Relaxed point defects in Zn5Te4S (R3m)

Each is one defect in a periodic cell, named by the atoms that it adds and removes. Nearby atoms may have rearranged, and its site needn't be the most stable one. Unless it was free, the lattice is the bulk crystal's, which may come from another functional.

Zn in place of one Te atom (S7Te27Zn36, charge -2), relaxed in r2SCAN:
70
Lattice="-8.4626 -7.3288 0 2.1156 -10.9932 0 -2.1156 1.2215 17.2316" pbc="T T T"
S -6.432 -15.983 0.548
S -6.316 -8.584 0.516
S -2.094 -8.266 0.543
S -4.267 -4.861 0.502
S -4.429 -12.424 0.556
S 0.031 -4.882 0.557
S 0.256 -12.479 0.671
Zn -4.273 -12.265 2.836
Zn -6.327 -8.563 2.822
Zn -2.112 -8.488 2.804
Zn -4.231 -4.898 2.816
Zn -6.368 -15.921 2.854
Zn 0.002 -4.881 2.881
Zn -2.081 -1.28 2.957
Te -6.376 -13.481 3.848
Te -2.144 -13.451 3.827
Te -4.209 -9.793 3.765
Te -0.044 -9.79 3.814
Te -6.35 -6.119 3.816
Te -2.13 -6.073 3.859
Te 0.048 -2.458 3.893
Zn -4.205 -9.761 6.402
Zn -6.345 -13.465 6.461
Zn -2.122 -13.419 6.468
Zn -8.44 -9.771 6.506
Zn -0.01 -9.768 6.452
Zn -6.331 -6.099 6.459
Zn -2.106 -6.062 6.477
Te -4.232 -14.653 7.421
Te -6.318 -11.009 7.353
Te -2.128 -10.979 7.43
Te -8.469 -7.312 7.397
Te -4.222 -7.321 7.387
Te -0.01 -7.324 7.411
Te -2.123 -3.63 7.443
Zn -6.267 -11.007 9.975
Zn -8.477 -7.305 10.048
Zn -4.201 -7.292 10.045
Zn -4.221 -14.572 10.082
Zn -2.171 -10.958 10.111
Zn 0.009 -7.305 10.069
Zn -2.112 -3.627 10.102
Te -6.341 -8.555 10.879
Te -6.333 -15.865 10.981
Te -8.428 -12.172 10.955
Te -2.109 -8.492 11.016
Te -4.247 -4.846 10.994
Te -2.135 -1.177 11.003
Te -4.256 -12.171 11.107
Zn -5.953 -9.224 13.421
Zn -8.418 -12.143 13.627
Zn -8.366 -5.081 13.648
Zn -2.286 -8.298 13.701
Zn -4.382 -4.731 13.685
Zn -2.199 -1.183 13.691
Zn -4.807 -11.54 13.959
Te -6.404 -13.569 14.524
Te -8.431 -9.68 14.493
Te -0.082 -9.677 14.5
Te -6.244 -6.407 14.466
Te -2.138 -5.829 14.518
Te -4.474 -2.213 14.508
Zn -3.975 -9.388 14.852
Zn -3.949 -10.681 16.791
Zn -6.587 -13.502 17.147
Zn -8.452 -9.835 17.138
Zn -10.496 -6.235 17.134
Zn -6.195 -5.968 17.088
Zn -2.196 -6.022 17.145
Zn -4.144 -2.539 17.119

Zn in place of one Te atom (S7Te27Zn36, charge -4), relaxed in r2SCAN:
70
Lattice="-8.4626 -7.3288 0 2.1156 -10.9932 0 -2.1156 1.2215 17.2316" pbc="T T T"
S -6.419 -16 0.532
S -6.235 -8.606 0.535
S -4.278 -4.744 0.542
S -4.551 -12.405 0.554
S 0.318 -12.399 0.56
S -2.13 -8.163 0.56
S 0.001 -4.894 0.626
Zn -6.372 -15.911 2.817
Zn 0.064 -12.256 2.802
Zn -4.302 -12.246 2.794
Zn -6.317 -8.582 2.819
Zn -2.126 -8.455 2.804
Zn -4.248 -4.845 2.827
Zn -0.002 -4.89 2.933
Te -2.13 -13.393 3.779
Te -4.204 -9.791 3.78
Te -0.051 -9.787 3.761
Te -6.357 -6.124 3.785
Te -6.372 -13.485 3.865
Te -2.162 -6.053 3.887
Te 0.036 -2.448 3.884
Zn -2.112 -13.41 6.407
Zn -4.22 -9.774 6.407
Zn -0.029 -9.773 6.389
Zn -6.342 -6.128 6.412
Zn -6.346 -13.439 6.471
Zn -8.434 -9.779 6.496
Zn -2.137 -6.078 6.499
Te -4.217 -14.677 7.352
Te -6.324 -10.998 7.418
Te -2.127 -10.986 7.398
Te -8.491 -7.308 7.358
Te -4.251 -7.344 7.405
Te -0.014 -7.331 7.368
Te -2.132 -3.633 7.427
Zn -4.211 -14.601 10.026
Zn -8.412 -7.356 10.029
Zn -0.051 -7.338 10.033
Zn -6.252 -10.947 10.108
Zn -2.18 -10.938 10.091
Zn -4.235 -7.413 10.101
Zn -2.111 -3.643 10.11
Te -6.35 -15.874 10.908
Te -8.435 -12.196 10.945
Te -4.237 -4.911 10.953
Te -2.138 -1.184 10.962
Te -4.22 -12.241 11.06
Te -6.378 -8.534 11.065
Te -2.098 -8.525 11.054
Zn -4.28 -9.782 13.273
Zn -6.34 -15.85 13.564
Zn -8.42 -12.155 13.63
Zn -4.167 -4.991 13.629
Zn -2.19 -1.228 13.638
Zn -2.401 -8.806 14.439
Te -6.369 -13.45 14.522
Zn -4.191 -11.872 14.476
Te 0.063 -9.789 14.519
Te -8.524 -9.726 14.523
Zn -6.042 -8.686 14.486
Te -2.023 -6.14 14.516
Te -6.375 -6.048 14.526
Te -4.246 -2.55 14.525
Zn -4.243 -9.77 15.778
Zn -6.632 -13.454 17.141
Zn -10.417 -6.367 17.136
Zn -2.198 -5.997 17.131
Zn -6.186 -5.806 17.138
Zn -4.068 -2.425 17.139
Zn -8.523 -9.891 17.15

Zn in place of one Te atom (S7Te27Zn36, charge +1, atomic moments summing to 0.5 μB), relaxed in r2SCAN:
70
Lattice="-8.4626 -7.3288 0 2.1156 -10.9932 0 -2.1156 1.2215 17.2316" pbc="T T T"
S -6.341 -15.877 0.54
S 0.005 -12.226 0.52
S -2.105 -8.556 0.542
S -4.221 -4.89 0.544
S 0 -4.895 0.532
S -4.227 -12.213 0.55
S -6.344 -8.55 0.551
Zn 0.018 -12.257 2.836
Zn -6.292 -15.858 2.864
Zn -4.215 -12.216 2.88
Zn -2.114 -8.554 2.866
Zn -6.325 -8.541 2.88
Zn -4.19 -4.889 2.87
Zn 0.019 -4.916 2.854
Te -6.341 -13.427 3.834
Te -2.105 -13.443 3.816
Te -4.219 -9.775 3.819
Te 0.037 -9.797 3.764
Te -6.323 -6.095 3.823
Te -2.098 -6.128 3.827
Te 0.007 -2.462 3.791
Zn -0.112 -9.754 6.332
Zn -2.104 -13.449 6.437
Zn -8.64 -9.773 6.41
Zn -4.242 -9.765 6.435
Zn -2.143 -6.209 6.447
Zn -6.401 -13.348 6.458
Zn -6.4 -5.97 6.47
Zn -8.389 -7.349 6.851
Te -4.269 -14.548 7.405
Te -2.098 -10.998 7.395
Te -6.427 -10.878 7.364
Te 0.026 -7.408 7.397
Te -4.318 -7.332 7.384
Te -2.164 -3.757 7.403
Zn -4.179 -14.631 10.024
Zn -6.359 -11.023 9.989
Zn -2.123 -10.96 10.035
Zn -4.203 -7.298 10.007
Zn -0.029 -7.346 10.036
Zn -2.093 -3.714 10.031
Zn -8.443 -7.325 10.641
Te -6.336 -15.81 10.975
Te -8.455 -12.234 10.968
Te -4.238 -12.198 10.957
Te -6.285 -8.586 10.98
Te -2.13 -8.545 10.98
Te -4.231 -4.885 10.977
Te -2.161 -1.256 10.956
Zn -6.338 -15.857 13.634
Zn -8.457 -12.217 13.617
Zn -4.221 -12.215 13.604
Zn -6.318 -8.564 13.64
Zn -2.106 -8.549 13.624
Zn -4.229 -4.895 13.62
Zn -2.122 -1.233 13.623
Te -6.345 -13.422 14.541
Te -8.463 -9.772 14.525
Te -4.214 -9.782 14.544
Te 0.005 -9.776 14.519
Te -6.351 -6.113 14.533
Te -2.116 -6.108 14.523
Te -4.239 -2.455 14.527
Zn -6.334 -13.429 17.185
Zn -8.452 -9.775 17.176
Zn -4.219 -9.779 17.181
Zn -10.562 -6.108 17.167
Zn -6.332 -6.112 17.179
Zn -2.105 -6.109 17.161
Zn -4.225 -2.455 17.167

Zn in place of one Te atom (S7Te27Zn36, charge -1, atomic moments summing to 0.5 μB), relaxed in r2SCAN:
70
Lattice="-8.4626 -7.3288 0 2.1156 -10.9932 0 -2.1156 1.2215 17.2316" pbc="T T T"
S -6.354 -15.924 0.531
S -6.306 -8.577 0.534
S -4.231 -4.87 0.511
S -4.287 -12.328 0.555
S -2.061 -8.312 0.597
S 0.03 -4.843 0.552
S 0.179 -12.357 0.659
Zn -6.336 -15.901 2.846
Zn -6.312 -8.559 2.848
Zn -4.213 -4.894 2.837
Zn -4.239 -12.241 2.868
Zn -2.086 -8.479 2.873
Zn 0.005 -4.87 2.881
Zn 0.046 -12.246 2.964
Te -6.361 -13.463 3.823
Te -2.121 -13.446 3.835
Te -4.194 -9.776 3.787
Te -0.005 -9.77 3.827
Te -6.337 -6.114 3.817
Te -2.115 -6.062 3.873
Te 0.048 -2.447 3.875
Zn -6.366 -13.469 6.445
Zn -4.218 -9.761 6.418
Zn -2.121 -13.431 6.469
Zn -8.46 -9.774 6.486
Zn -0.002 -9.765 6.458
Zn -6.336 -6.11 6.457
Zn -2.112 -6.071 6.489
Te -6.341 -11.015 7.335
Te -4.246 -14.659 7.398
Te -2.129 -10.982 7.405
Te -8.471 -7.323 7.397
Te -4.229 -7.326 7.401
Te -0.02 -7.33 7.426
Te -2.128 -3.641 7.444
Zn -6.34 -11.01 9.944
Zn -4.246 -14.656 10.042
Zn -8.5 -7.327 10.037
Zn -2.142 -10.966 10.055
Zn -4.233 -7.308 10.052
Zn -0.015 -7.324 10.076
Zn -2.132 -3.654 10.091
Te -6.372 -8.574 10.886
Te -6.36 -15.894 10.984
Te -8.464 -12.203 10.97
Te -4.271 -12.199 10.959
Te -2.144 -8.53 11.03
Te -4.266 -4.864 11.013
Te -2.149 -1.203 10.997
Zn -6.089 -9.256 13.426
Zn -4.796 -11.604 13.545
Zn -8.478 -12.25 13.633
Zn -8.353 -5.065 13.634
Zn -2.163 -8.403 13.706
Zn -4.414 -4.72 13.694
Zn -2.201 -1.223 13.66
Te -6.362 -13.537 14.505
Te -8.474 -9.779 14.507
Te -0.029 -9.737 14.546
Te -6.253 -6.439 14.481
Te -4.495 -2.18 14.497
Te -2.209 -5.932 14.555
Zn -4.033 -9.54 14.808
Zn -4.012 -10.157 17.076
Zn -6.171 -6.004 17.109
Zn -4.172 -2.455 17.121
Zn -6.429 -13.463 17.155
Zn -8.425 -9.789 17.158
Zn -10.49 -6.189 17.192
Zn -2.147 -6.025 17.208

Zn in place of one Te atom (S7Te27Zn36, charge -3, atomic moments summing to 0.5 μB), loosely relaxed in r2SCAN:
70
Lattice="-8.4626 -7.3288 0 2.1156 -10.9932 0 -2.1156 1.2215 17.2316" pbc="T T T"
S -4.474 -12.242 0.523
S -1.989 -8.33 0.531
S -4.01 -4.816 0.535
S -6.556 -15.782 0.58
S -6.265 -8.77 0.568
S 0.06 -4.893 0.637
S -1.856 -1.519 0.551
Zn -4.31 -12.217 2.799
Zn -2.094 -8.47 2.8
Zn -4.163 -4.883 2.819
Zn -6.372 -15.828 2.857
Zn 0.038 -12.254 2.855
Zn -6.348 -8.596 2.851
Zn 0.016 -4.886 2.95
Te -6.344 -6.097 3.727
Te -2.151 -13.411 3.76
Te -4.197 -9.764 3.782
Te -0.027 -9.787 3.77
Te -6.356 -13.434 3.923
Te -2.114 -6.086 3.91
Te 0.011 -2.443 3.906
Zn -2.141 -13.389 6.4
Zn -4.225 -9.754 6.405
Zn -0.056 -9.752 6.398
Zn -6.344 -6.077 6.375
Zn -6.363 -13.419 6.534
Zn -8.449 -9.756 6.531
Zn -2.13 -6.086 6.527
Te -8.499 -7.267 7.324
Te -4.231 -14.645 7.387
Te -6.33 -10.969 7.436
Te -2.15 -10.973 7.418
Te -4.269 -7.321 7.388
Te -0.028 -7.332 7.434
Te -2.154 -3.621 7.395
Zn -8.534 -7.245 9.967
Zn -2.162 -3.618 10.047
Zn -4.279 -14.521 10.061
Zn -6.294 -10.957 10.107
Zn -2.256 -10.911 10.115
Zn -4.236 -7.359 10.064
Zn -0.134 -7.345 10.106
Te -8.497 -12.171 10.917
Te -6.471 -8.464 10.886
Te -4.285 -4.869 10.919
Te -2.185 -1.165 10.915
Te -6.395 -15.826 10.975
Te -4.281 -12.179 11.181
Te -2.189 -8.519 11.154
Zn -8.44 -12.136 13.556
Zn -6.287 -8.606 13.573
Zn -4.196 -4.991 13.556
Zn -8.421 -4.91 13.639
Zn -2.175 -1.245 13.562
Zn -4.354 -9.791 13.902
Zn -2.354 -8.629 14.409
Zn -4.242 -12.08 14.468
Te 0.047 -9.81 14.528
Te -8.507 -9.72 14.493
Te -6.33 -6.137 14.519
Te -2.046 -6.05 14.545
Te -4.195 -2.582 14.533
Te -6.441 -13.479 14.562
Zn -3.383 -10.293 16.069
Zn -7.134 -13.097 17.047
Zn -10.389 -6.928 16.992
Zn -5.713 -5.705 17.031
Zn -8.506 -9.831 17.18
Zn -2.13 -5.981 17.222
Zn -4.063 -2.612 17.193
